Relaxed structures from a DFT study of (3-aminopropyl)triethoxysilane adsorbed on bare Mo(110)

They can include metastable forms and reference structures, such as a clean host or a free molecule. Learned potentials proposed many of the starting structures, and made any amorphous part.

A slab (Mo88), relaxed in vdW-DF2 with the first 44 atoms held:
88
Lattice="13.3105 0 0 -6.2638 12.1802 0 0 0 31.8308" pbc="T T F"
Mo 6.656 0 5.134
Mo 9.395 0.553 5.134
Mo 12.136 1.107 5.134
Mo 1.566 1.661 5.134
Mo 4.306 2.215 5.134
Mo 7.047 2.768 5.134
Mo 9.787 3.322 5.134
Mo -0.782 3.875 5.134
Mo 1.957 4.43 5.134
Mo 4.698 4.983 5.134
Mo 7.438 5.536 5.134
Mo -3.132 6.09 5.134
Mo -0.391 6.643 5.134
Mo 2.349 7.198 5.134
Mo 5.09 7.751 5.134
Mo 7.829 8.305 5.134
Mo -2.741 8.858 5.134
Mo 0 9.412 5.134
Mo 2.74 9.966 5.134
Mo 5.481 10.52 5.134
Mo -5.09 11.073 5.134
Mo -2.349 11.626 5.134
Mo 0 0 7.417
Mo 2.74 0.553 7.417
Mo 5.481 1.107 7.417
Mo 8.222 1.661 7.417
Mo 10.962 2.215 7.417
Mo 0.391 2.768 7.417
Mo 3.132 3.322 7.417
Mo 5.872 3.875 7.417
Mo 8.613 4.43 7.417
Mo -1.957 4.983 7.417
Mo 0.783 5.536 7.417
Mo 3.523 6.09 7.417
Mo 6.264 6.643 7.417
Mo 9.004 7.198 7.417
Mo -1.566 7.751 7.417
Mo 1.175 8.305 7.417
Mo 3.915 8.858 7.417
Mo 6.656 9.412 7.417
Mo -3.915 9.966 7.417
Mo -1.175 10.52 7.417
Mo 1.566 11.073 7.417
Mo 4.306 11.626 7.417
Mo 6.655 0 9.717
Mo 9.395 0.554 9.717
Mo 12.136 1.108 9.717
Mo 1.566 1.66 9.717
Mo 4.306 2.214 9.717
Mo 7.046 2.768 9.717
Mo 9.787 3.322 9.717
Mo -0.783 3.876 9.717
Mo 1.958 4.428 9.717
Mo 4.697 4.982 9.717
Mo 7.439 5.537 9.717
Mo -3.131 6.091 9.717
Mo -0.392 6.644 9.717
Mo 2.349 7.196 9.717
Mo 5.089 7.751 9.717
Mo 7.83 8.306 9.717
Mo -2.739 8.858 9.717
Mo 0 9.412 9.717
Mo 2.74 9.965 9.717
Mo 5.481 10.52 9.717
Mo -5.09 11.074 9.717
Mo -2.35 11.626 9.717
Mo 0.001 -0.001 11.904
Mo 2.74 0.554 11.904
Mo 5.481 1.109 11.903
Mo 8.223 1.661 11.905
Mo 10.961 2.213 11.903
Mo 0.392 2.767 11.904
Mo 3.131 3.323 11.904
Mo 5.873 3.877 11.904
Mo 8.611 4.428 11.902
Mo -1.956 4.983 11.905
Mo 0.783 5.538 11.904
Mo 3.523 6.091 11.905
Mo 6.262 6.644 11.903
Mo 9.005 7.196 11.904
Mo -1.567 7.75 11.903
Mo 1.173 8.304 11.904
Mo 3.914 8.858 11.903
Mo 6.654 9.411 11.904
Mo -3.914 9.966 11.904
Mo -1.175 10.518 11.903
Mo 1.568 11.075 11.902
Mo 4.308 11.627 11.904
